Relaxed point defects in Zn2SiO4 (I-42d)

Each is one defect in a periodic cell, named by the atoms that it adds and removes. Nearby atoms may have rearranged, and its site needn't be the most stable one. Unless it was free, the lattice is the bulk crystal's, which may come from another functional.

One Zn vacancy (O64Si16Zn31, net moment 2 μB), relaxed in r2SCAN:
111
Lattice="7.0126 -7.0126 6.4412 14.0253 0 12.8824 -14.0253 14.0253 0" pbc="T T T"
O -3.623 4.844 2.305
O -10.625 11.868 2.313
Zn 1.776 -1.047 2.4
Zn -5.268 5.91 2.398
O -0.094 2.137 2.497
O -7.098 9.166 2.554
O 2.148 0.087 3.943
O -4.878 7.09 3.906
Zn 1.13 1.752 3.968
Zn -8.103 12.266 4.025
O -2.16 3.584 4.136
Zn -1.115 5.234 4.064
Zn -5.883 8.767 4.084
O -9.166 10.622 4.141
Si 3.512 -0.002 4.841
Si -3.513 6.983 4.804
O -0.085 1.353 5.497
O 0.094 5.661 5.537
O -6.886 12.675 5.499
Zn 5.261 -4.601 5.647
Zn -1.74 2.392 5.64
O -7.107 8.382 5.555
O -3.344 8.352 5.644
O -3.59 5.622 5.711
O 3.411 -1.356 5.756
O 3.624 1.355 5.75
Si 0.007 0.008 6.426
Si -7.003 7.003 6.434
Si -0.011 7.015 6.45
O 5.658 -3.406 7.149
O 1.359 3.4 7.148
O -1.347 3.595 7.146
Zn 2.415 1.753 7.246
Zn -2.428 5.239 7.245
O -5.631 10.582 7.214
Zn 4.605 -1.761 7.26
O 5.668 -0.116 7.342
O 1.359 0.106 7.345
O -5.631 6.949 7.278
O -1.357 6.88 7.373
Si 7.023 -3.497 8.058
Si 0.007 3.498 8.067
O 3.624 2.152 8.743
O 3.411 4.862 8.737
Zn 5.269 1.087 8.84
Zn -1.813 8.087 8.813
O -3.344 9.18 8.848
O -3.59 11.909 8.781
Zn 8.742 -1.112 8.854
Zn 1.756 5.914 8.86
O 7.085 -2.159 9.016
O 6.906 2.154 8.972
O 0.105 4.864 8.965
O -0.146 9.166 8.957
Si 10.512 -3.477 9.689
Si 3.512 3.508 9.652
O 4.837 -0.156 10.294
O -2.155 6.899 10.35
O 2.153 7.129 10.346
O 9.149 0.11 10.356
Zn 1.074 8.764 10.447
Zn -1.115 12.298 10.429
Zn 8.087 1.755 10.487
O 2.148 3.42 10.549
Zn 5.922 5.265 10.467
O 9.147 -3.583 10.587
O 4.858 3.62 10.584
O -2.176 10.675 10.64
Si 10.507 0.013 11.267
Si 3.503 7.017 11.265
O 0.072 12.678 11.918
O 6.866 1.353 11.977
O 7.117 5.655 11.969
O -0.106 8.365 11.961
Zn 12.282 -4.593 12.093
Zn 8.758 -2.404 12.095
Zn 5.2 2.432 12.121
Zn 1.776 4.553 12.093
O 10.403 -1.338 12.187
O 10.616 1.364 12.186
O 3.401 5.663 12.179
O 3.612 8.366 12.187
Si 0.009 7.005 12.868
O 12.681 -3.39 13.592
O 8.356 3.396 13.573
O 5.656 3.639 13.56
O 1.352 10.416 13.577
Zn 11.618 -1.745 13.673
Zn 9.421 1.753 13.688
Zn 4.585 5.28 13.689
Zn 2.41 8.766 13.687
O 12.67 -0.101 13.785
O 8.356 0.111 13.802
O 5.666 6.924 13.788
O 1.352 7.115 13.798
Si 14.034 -3.499 14.507
Si 7.001 3.504 14.483
O 10.616 2.143 15.189
O 3.612 9.166 15.188
Zn 12.274 1.095 15.287
Zn 5.273 8.127 15.294
O 14.152 -2.156 15.434
O 7.107 4.858 15.396
Si 17.528 -3.511 16.11
Si 10.507 3.493 16.108
O 11.872 -0.103 16.792
O 4.852 6.935 16.798
O 16.179 -3.622 17.029
O 9.149 3.397 17.019
Zn 15.782 -2.408 18.515
Zn 8.742 4.618 18.521
